Relaxed structures from a DFT study of one Li atom on free-standing monolayer 1T-ZrS2 with two S vacancies, one in each face and as close as they can be

They can include metastable forms and reference structures, such as a clean host or a free molecule. Learned potentials proposed many of the starting structures, and made any amorphous part.

A slab (LiS30Zr16, net moment 1 μB), relaxed in r2SCAN+rVV10:
47
Lattice="14.7135 0 0 -7.3568 12.7423 0 0 0 17" pbc="T T F"
S 4.753 2.733 6.405
S 8.239 8.969 6.407
S 11.892 2.651 6.494
S -0.937 5.83 6.5
S 2.777 5.843 6.484
S 10.066 5.797 6.482
S -2.76 9.044 6.481
S 0.908 9.041 6.514
S -0.909 12.237 6.505
S 0.876 2.521 6.595
S 8.309 2.653 6.593
S 6.472 5.828 6.553
S 4.577 9.124 6.608
S -4.701 12.249 6.572
S 2.793 12.172 6.661
Zr 3.028 1.751 7.72
Zr 0.928 4.8 7.93
Zr -4.535 7.881 7.893
Zr 2.698 7.896 7.947
Zr 6.4 7.924 7.94
Zr -0.936 7.958 7.921
Zr 8.434 10.864 7.867
Zr -2.714 11.166 7.944
Zr 13.617 1.877 7.967
Zr 4.647 4.849 8.022
Zr 11.896 4.874 7.979
Zr 0.828 11.143 7.992
Zr 6.524 1.599 8.062
Zr 10.087 1.591 8.075
Zr 8.294 4.754 8.053
Zr 4.33 11.011 8.254
S 2.767 3.657 9.338
S 12.107 0.499 9.39
S 4.525 0.569 9.36
S -2.755 6.937 9.449
S 0.892 6.877 9.402
S -0.97 10.066 9.419
S 6.518 10.185 9.377
S 8.272 0.515 9.534
S 6.447 3.737 9.492
S 10.137 3.734 9.487
S -0.903 3.752 9.466
S 4.603 6.924 9.468
S 8.286 6.935 9.469
S -4.603 10.092 9.471
S 2.635 10.006 9.597
Li 8.268 9.006 10.595

A slab (LiS30Zr16, net moment 1 μB), relaxed in r2SCAN+rVV10:
47
Lattice="14.7135 0 0 -7.3568 12.7423 0 0 0 17" pbc="T T F"
S 4.728 2.732 6.392
S 2.742 5.831 6.516
S -0.938 12.205 6.517
S 8.335 2.692 6.61
S 11.91 2.676 6.562
S -0.95 5.833 6.582
S 10.093 5.83 6.59
S 6.497 5.875 6.61
S -2.783 9.006 6.582
S 0.888 9.01 6.563
S 8.271 8.98 6.563
S 0.866 2.54 6.652
S 4.579 9.093 6.686
S -4.726 12.226 6.652
S 2.805 12.165 6.686
Zr 3.013 1.742 7.716
Zr 6.552 1.586 7.976
Zr 0.899 4.82 7.994
Zr 4.647 4.885 7.976
Zr 2.701 7.892 8.005
Zr -0.933 7.958 8.016
Zr -2.735 11.114 7.994
Zr 0.827 11.139 8.005
Zr 10.095 1.589 8.091
Zr -1.089 1.887 8.051
Zr 8.316 4.804 8.118
Zr -2.81 4.867 8.091
Zr -4.549 7.879 8.091
Zr 6.421 7.952 8.09
Zr -6.27 10.859 8.052
Zr 4.329 10.997 8.307
S 12.085 0.503 9.432
S 4.545 0.591 9.404
S 2.782 3.645 9.405
S 6.476 10.218 9.432
S 8.246 0.529 9.522
S 6.422 3.711 9.519
S 0.903 6.877 9.48
S 4.579 6.88 9.522
S 8.27 6.91 9.549
S -0.952 10.089 9.48
S 10.117 3.711 9.55
S -0.884 3.752 9.561
S -2.729 6.922 9.576
S 2.611 10.005 9.631
S -4.551 10.104 9.561
Li 4.602 2.657 10.608

A slab (LiS30Zr16, net moment 1 μB), relaxed in r2SCAN+rVV10:
47
Lattice="14.7135 0 0 -7.3568 12.7423 0 0 0 17" pbc="T T F"
S 0.915 2.59 6.618
S 4.735 2.736 6.572
S 11.918 2.667 6.61
S -0.927 5.835 6.59
S 10.087 5.826 6.624
S 2.823 5.851 6.597
S -2.769 9.025 6.59
S 0.942 9.041 6.612
S 8.267 8.991 6.611
S -4.659 12.243 6.618
S -0.88 12.265 6.597
S 8.311 2.689 6.714
S 6.483 5.856 6.714
S 4.623 9.111 6.756
S 2.842 12.194 6.755
Zr 2.971 1.718 7.844
Zr -0.983 1.894 8.028
Zr 0.957 4.836 8.015
Zr -0.918 7.967 8.008
Zr -6.21 10.948 8.029
Zr -2.692 11.157 8.015
Zr 10.12 1.63 8.13
Zr -2.79 4.871 8.088
Zr -4.535 7.894 8.088
Zr 2.724 7.908 8.065
Zr 6.47 7.952 8.131
Zr 0.851 11.15 8.065
Zr 6.527 1.618 8.166
Zr 4.663 4.848 8.166
Zr 8.318 4.805 8.211
Zr 4.338 11.003 8.368
S 12.125 0.537 9.489
S 4.538 0.56 9.453
S 2.751 3.654 9.453
S 0.901 6.891 9.497
S -0.941 10.081 9.497
S 6.526 10.236 9.488
S 8.292 0.519 9.588
S -0.854 3.738 9.561
S 6.46 3.732 9.621
S 10.18 3.728 9.602
S -2.693 6.942 9.554
S 4.593 6.925 9.589
S 8.317 6.955 9.602
S -4.548 10.137 9.561
S 2.634 10.018 9.705
Li 6.708 12.371 10.428

A slab (LiS30Zr16, net moment 1 μB), relaxed in r2SCAN+rVV10:
47
Lattice="14.7135 0 0 -7.3568 12.7423 0 0 0 17" pbc="T T F"
S 0.936 2.886 6.236
S 4.679 2.677 6.295
S 11.969 2.68 6.302
S 2.849 5.895 6.339
S 2.795 12.205 6.346
S -0.948 5.917 6.382
S 0.941 8.98 6.449
S 8.273 2.645 6.45
S 6.547 5.833 6.465
S 10.091 5.867 6.501
S 4.719 8.965 6.452
S -0.986 12.118 6.521
S -2.797 9.092 6.652
S 8.334 9.12 6.734
S 0.953 0.09 7.637
Zr -0.908 1.926 7.696
Zr 2.829 1.934 7.668
Zr 10.122 1.598 7.82
Zr 0.967 4.923 7.771
Zr 4.363 10.968 7.831
Zr 0.994 11.132 7.83
Zr 6.468 1.577 7.886
Zr -2.764 4.828 7.885
Zr 4.672 4.85 7.852
Zr -0.84 7.905 7.927
Zr 2.788 7.897 7.873
Zr 8.309 4.751 7.981
Zr 6.428 7.818 8.033
Zr -4.51 7.814 8.111
Zr -2.452 10.982 8.229
Zr 8.312 10.618 8.6
S 4.358 0.546 9.133
S 12.191 0.452 9.086
S 8.332 0.544 9.32
S 10.2 3.647 9.345
S -0.815 3.719 9.294
S 2.739 3.733 9.267
S 6.415 3.669 9.353
S 4.564 6.844 9.428
S 0.975 6.923 9.365
S -2.634 6.821 9.465
S 8.289 6.808 9.515
S -0.711 10.023 9.531
S 2.774 10.083 9.452
S 6.202 10.005 9.613
S -4.386 9.97 9.729
Li 4.474 11.357 10.764

A slab (LiS30Zr16, net moment 1 μB), relaxed in r2SCAN+rVV10:
47
Lattice="14.7135 0 0 -7.3568 12.7423 0 0 0 17" pbc="T T F"
S -0.911 5.896 6.445
S 11.93 2.646 6.468
S 0.979 2.702 6.482
S 4.639 2.653 6.546
S 10.076 5.846 6.535
S 2.848 5.898 6.473
S 8.265 2.628 6.59
S 6.518 5.865 6.568
S 0.972 9.025 6.565
S -2.767 9.118 6.719
S 4.717 9.119 6.743
S -0.968 12.145 6.68
S 2.885 12.156 6.659
S 8.319 9.139 6.8
Zr -0.948 1.974 7.922
Zr -2.767 4.834 7.949
Zr 0.962 4.911 7.871
Zr 10.073 1.599 7.996
Zr 2.838 1.941 8.037
Zr 4.673 4.839 8.015
Zr -0.835 7.893 7.989
Zr 2.759 7.901 8.011
Zr 0.958 11.119 8.049
Zr 6.459 1.566 8.067
Zr 8.306 4.75 8.091
Zr -4.463 7.791 8.108
Zr 6.412 7.793 8.143
Zr 4.335 10.988 8.317
Zr -2.424 10.969 8.356
S 0.874 0.25 8.697
Zr 8.379 10.56 8.712
S 4.426 0.501 9.377
S 12.141 0.561 9.364
S 8.314 0.543 9.513
S 6.445 3.687 9.503
S 10.181 3.684 9.462
S -0.857 3.784 9.46
S 2.746 3.801 9.512
S -2.631 6.824 9.514
S 0.957 6.879 9.463
S 8.321 6.847 9.569
S 4.564 6.855 9.551
S -0.732 9.947 9.675
S 2.673 9.968 9.673
S -4.355 9.892 9.838
S 6.335 10.029 9.881
Li 6.561 12.392 10.555

A slab (LiS30Zr16, net moment 1 μB), relaxed in r2SCAN+rVV10:
47
Lattice="14.7135 0 0 -7.3568 12.7423 0 0 0 17" pbc="T T F"
Li 6.308 7.929 6.333
S 4.735 2.76 7.487
S 8.303 2.676 7.643
S 11.909 2.656 7.55
S -0.931 5.839 7.552
S 10.062 5.838 7.575
S 2.803 5.853 7.569
S 8.191 8.942 7.613
S -2.792 9.021 7.576
S 0.927 9.011 7.58
S -0.92 12.232 7.562
S 0.874 2.527 7.661
S 6.448 5.924 7.697
S 4.646 9.049 7.741
S -4.754 12.226 7.681
S 2.825 12.16 7.693
Zr 3.014 1.746 8.794
Zr 0.922 4.809 8.991
Zr -2.81 4.881 9.039
Zr -0.941 7.958 8.992
Zr -2.742 11.146 9.018
Zr 0.832 11.14 9.02
Zr 6.521 1.605 9.105
Zr 10.093 1.594 9.096
Zr -1.087 1.891 9.051
Zr 8.317 4.769 9.141
Zr -4.533 7.882 9.081
Zr 2.68 7.887 9.071
Zr 8.433 10.856 9.087
Zr 4.618 4.845 9.152
Zr 4.346 11.016 9.325
Zr 6.435 7.924 9.365
S 12.09 0.511 10.444
S 4.54 0.579 10.414
S 2.744 3.642 10.421
S 10.151 3.718 10.54
S -0.904 3.765 10.54
S 0.867 6.867 10.484
S -0.951 10.082 10.472
S 6.477 10.246 10.518
S 8.279 0.516 10.556
S 6.453 3.734 10.555
S -2.713 6.912 10.551
S 8.336 6.879 10.626
S -4.547 10.091 10.572
S 4.536 6.893 10.667
S 2.632 10.024 10.653

A slab (LiS30Zr16, net moment 1 μB), relaxed in r2SCAN+rVV10:
47
Lattice="14.7135 0 0 -7.3568 12.7423 0 0 0 17" pbc="T T F"
S 4.742 2.715 6.341
S 8.294 9.014 6.32
S 2.766 5.836 6.415
S 6.479 5.783 6.414
S 10.082 5.814 6.442
S -2.766 9.041 6.442
S 0.893 9.04 6.44
S 8.309 2.638 6.523
S 11.911 2.651 6.46
S -0.937 5.831 6.462
S 4.54 9.137 6.478
S -0.924 12.233 6.453
S 0.873 2.52 6.561
S -4.724 12.242 6.557
S 2.785 12.181 6.583
Zr 3.026 1.748 7.683
Zr 6.412 7.93 7.68
Zr 13.628 1.878 7.949
Zr 0.945 4.811 7.882
Zr 4.653 4.836 7.928
Zr -2.815 4.88 7.938
Zr -4.532 7.893 7.888
Zr 2.686 7.906 7.866
Zr -0.931 7.965 7.873
Zr 8.439 10.843 7.891
Zr 0.824 11.149 7.921
Zr -2.732 11.156 7.905
Zr 6.518 1.602 7.999
Zr 10.083 1.587 8.007
Zr 8.291 4.755 7.975
Zr 4.329 11.003 8.167
S 12.094 0.479 9.333
S 4.534 0.576 9.318
S 2.784 3.67 9.286
S 0.905 6.887 9.35
S 8.218 6.957 9.349
S 6.472 10.105 9.287
S 10.122 3.731 9.421
S -0.901 3.761 9.43
S 6.443 3.756 9.42
S -2.748 6.936 9.413
S 4.652 6.957 9.37
S -4.583 10.075 9.417
S -0.96 10.075 9.371
S 8.273 0.516 9.468
S 2.639 9.999 9.517
Li 6.457 7.974 10.68

A slab (LiS30Zr16, net moment 1 μB), relaxed in r2SCAN+rVV10:
47
Lattice="14.7135 0 0 -7.3568 12.7423 0 0 0 17" pbc="T T F"
S 4.734 2.725 6.38
S 2.778 5.819 6.431
S 8.291 2.657 6.547
S 11.91 2.661 6.462
S -0.935 5.834 6.481
S 6.475 5.823 6.516
S 10.086 5.832 6.485
S -2.79 9.04 6.501
S 0.892 9.041 6.461
S 8.26 9.017 6.453
S 4.6 9.083 6.531
S -0.94 12.23 6.483
S 0.881 2.519 6.578
S -4.752 12.226 6.625
S 2.761 12.196 6.557
Zr 3.023 1.746 7.72
Zr 2.701 7.895 7.843
Zr 13.626 1.874 7.949
Zr 0.94 4.807 7.901
Zr 6.45 7.909 7.924
Zr -0.929 7.967 7.897
Zr 0.81 11.168 7.934
Zr 6.52 1.607 8.027
Zr 10.082 1.605 8.002
Zr 4.656 4.829 7.979
Zr 8.291 4.777 8.025
Zr -2.809 4.873 7.961
Zr -4.551 7.882 7.976
Zr 8.414 10.857 7.992
Zr -2.745 11.154 7.959
Zr 4.35 11.037 8.082
S 12.077 0.484 9.321
S 2.77 3.664 9.321
S 4.537 0.583 9.357
S 10.14 3.72 9.444
S -0.896 3.751 9.444
S -2.726 6.922 9.45
S 0.921 6.893 9.358
S 8.263 6.918 9.436
S -0.94 10.075 9.399
S 6.415 10.149 9.378
S 8.287 0.513 9.479
S 6.444 3.74 9.463
S 4.579 6.918 9.462
S 2.699 10.018 9.528
S -4.581 10.086 9.492
Li 4.642 8.983 10.62

A slab (LiS30Zr16, net moment 1 μB), relaxed in r2SCAN+rVV10:
47
Lattice="14.7135 0 0 -7.3568 12.7423 0 0 0 17" pbc="T T F"
S 0.961 2.868 6.225
S 4.707 2.679 6.316
S 11.95 2.683 6.322
S 2.871 5.913 6.342
S -0.953 5.926 6.374
S 8.307 2.625 6.499
S 6.562 5.857 6.499
S 10.082 5.882 6.521
S 0.935 9.01 6.486
S 2.836 12.143 6.522
S 4.714 9.079 6.62
S -0.956 12.111 6.577
S -2.811 9.105 6.677
S 8.318 9.143 6.798
S 0.975 0.089 7.721
Zr -0.902 1.927 7.689
Zr 2.843 1.935 7.687
Zr 0.973 4.921 7.744
Zr 6.48 1.578 7.923
Zr 10.155 1.573 7.903
Zr -2.77 4.834 7.882
Zr 4.681 4.83 7.866
Zr -0.86 7.903 7.933
Zr 2.754 7.91 7.868
Zr 8.31 4.738 8.004
Zr 0.974 11.133 7.954
Zr 6.436 7.82 8.087
Zr 10.186 7.822 8.139
Zr 4.349 10.994 8.167
Zr -2.462 10.99 8.26
Zr 8.293 10.617 8.693
S 12.263 0.525 9.132
S 4.37 0.556 9.169
S -0.806 3.734 9.269
S 2.729 3.743 9.27
S 8.323 0.565 9.393
S 6.416 3.681 9.385
S 10.215 3.669 9.376
S 0.964 6.901 9.36
S -2.639 6.819 9.473
S 4.545 6.806 9.489
S 8.292 6.798 9.556
S -0.756 9.996 9.586
S 2.676 9.975 9.599
S -4.386 9.969 9.772
S 6.24 9.962 9.792
Li 4.396 8.768 10.775

A slab (LiS30Zr16, net moment 1 μB), relaxed in r2SCAN+rVV10:
47
Lattice="14.7135 0 0 -7.3568 12.7423 0 0 0 17" pbc="T T F"
Li 6.556 8.079 6.247
S 0.961 2.95 7.129
S 11.946 2.729 7.213
S 4.704 2.762 7.237
S -0.935 5.991 7.264
S 2.894 6.001 7.3
S 8.319 2.688 7.399
S 10.067 5.935 7.411
S 6.539 5.987 7.449
S 0.979 9.064 7.409
S 2.915 12.144 7.476
S -0.96 12.16 7.482
S 4.777 9.106 7.609
S -2.814 9.158 7.563
S 8.258 9.114 7.708
S 0.962 0.152 8.602
Zr -0.905 1.993 8.597
Zr 2.833 2.006 8.599
Zr 0.971 4.976 8.671
Zr 10.168 1.636 8.813
Zr 6.467 1.652 8.816
Zr -2.761 4.905 8.769
Zr 4.664 4.9 8.841
Zr -0.863 7.956 8.826
Zr 0.967 11.201 8.822
Zr 8.342 4.784 8.918
Zr 2.763 7.949 8.883
Zr -4.506 7.872 9.044
Zr -2.498 11.033 9.166
Zr 4.429 11.036 9.182
Zr 6.444 7.828 9.269
Zr 8.288 10.672 9.562
S 4.361 0.608 10.056
S 12.275 0.603 10.067
S -0.816 3.796 10.176
S 2.713 3.789 10.215
S 8.325 0.604 10.273
S 6.44 3.716 10.29
S 10.226 3.713 10.283
S 0.933 6.945 10.293
S -2.614 6.863 10.379
S 8.37 6.791 10.531
S 4.485 6.862 10.478
S -0.75 10.068 10.463
S 2.678 10.07 10.477
S -4.391 10.021 10.659
S 6.292 10.037 10.753

A slab (LiS30Zr16, net moment 1 μB), relaxed in r2SCAN+rVV10:
47
Lattice="14.7135 0 0 -7.3568 12.7423 0 0 0 17" pbc="T T F"
Li -4.642 8.078 6.244
S 0.955 2.951 7.127
S 4.681 2.729 7.214
S 11.922 2.765 7.237
S -0.982 6.002 7.301
S 2.851 5.992 7.263
S 8.309 2.689 7.399
S 6.561 5.935 7.411
S 0.935 9.065 7.41
S 10.089 5.99 7.45
S -1 12.143 7.477
S 2.875 12.158 7.481
S -2.863 9.108 7.609
S 4.73 9.156 7.56
S 8.371 9.117 7.712
S 0.95 0.152 8.603
Zr -0.918 2.008 8.595
Zr 2.818 1.992 8.596
Zr 0.943 4.974 8.671
Zr 6.46 1.639 8.815
Zr 10.162 1.654 8.816
Zr -2.75 4.9 8.843
Zr 4.675 4.906 8.77
Zr 2.779 7.955 8.825
Zr 0.948 11.204 8.821
Zr 8.287 4.784 8.917
Zr -0.849 7.949 8.882
Zr 6.422 7.873 9.044
Zr -2.515 11.035 9.184
Zr 4.415 11.032 9.164
Zr 10.184 7.829 9.271
Zr 8.338 10.674 9.567
S 4.353 0.602 10.066
S 12.269 0.607 10.051
S -0.798 3.788 10.216
S 2.73 3.795 10.176
S 8.303 0.603 10.273
S 6.403 3.712 10.284
S 10.187 3.714 10.292
S 0.983 6.945 10.292
S 4.529 6.863 10.379
S 8.256 6.79 10.531
S -2.568 6.864 10.48
S -0.762 10.07 10.477
S 2.665 10.069 10.46
S 6.304 10.02 10.661
S -4.377 10.041 10.756

A slab (LiS30Zr16, net moment 1 μB), relaxed in r2SCAN+rVV10:
47
Lattice="14.7135 0 0 -7.3568 12.7423 0 0 0 17" pbc="T T F"
S 4.756 2.749 6.315
S 11.946 2.673 6.392
S -0.907 5.838 6.432
S 2.796 5.826 6.385
S 10.113 5.842 6.432
S -2.758 9.045 6.431
S 0.93 9.037 6.396
S 4.633 9.004 6.374
S 8.284 9.014 6.385
S -0.916 12.258 6.386
S 2.755 12.26 6.376
S 0.897 2.54 6.523
S 8.3 2.7 6.465
S 6.485 5.842 6.463
S -4.712 12.257 6.519
Zr 3.05 1.765 7.645
Zr 2.753 7.898 7.817
Zr -0.889 7.987 7.836
Zr 4.389 11.033 7.762
Zr 0.857 11.184 7.818
Zr 6.549 1.622 7.938
Zr 10.091 1.639 7.9
Zr -1.062 1.879 7.884
Zr 0.963 4.82 7.862
Zr -2.781 4.886 7.912
Zr 4.675 4.867 7.936
Zr -4.522 7.901 7.909
Zr 6.461 7.925 7.894
Zr -6.267 10.888 7.873
Zr -2.706 11.174 7.861
Zr 8.312 4.803 7.967
S 12.06 0.447 9.222
S 6.413 10.226 9.217
S 4.569 0.594 9.27
S 2.795 3.666 9.27
S 0.945 6.918 9.308
S -0.897 10.109 9.308
S 8.322 0.52 9.382
S -0.876 3.744 9.398
S 6.472 3.742 9.395
S 10.159 3.723 9.378
S -2.699 6.944 9.387
S 8.299 6.944 9.377
S 4.608 6.953 9.379
S -4.558 10.121 9.392
S 2.8 10.115 9.36
Li 4.643 11.182 10.685
